Relaxed surfaces of As (R-3m)

Miller indices refer to the conventional cell with roughly a = 3.8 Å, c = 10.5 Å. A slab's termination, or an adsorbate's site, needn't be the most stable one. Unless it was free, the lattice is the bulk crystal's, which may come from another functional.

A (0001) slab (As10), relaxed in r2SCAN+rVV10:
10
Lattice="3.7602 0 0 -1.8801 3.2565 0 0 0 29.4856" pbc="T T F"
As 0 0 6.921
As 1.88 1.085 8.214
As 0 2.171 10.528
As 0 0 11.802
As 1.88 1.085 14.105
As 0 2.171 15.381
As 0 0 17.684
As 1.88 1.085 18.958
As 0 2.171 21.271
As 0 0 22.564
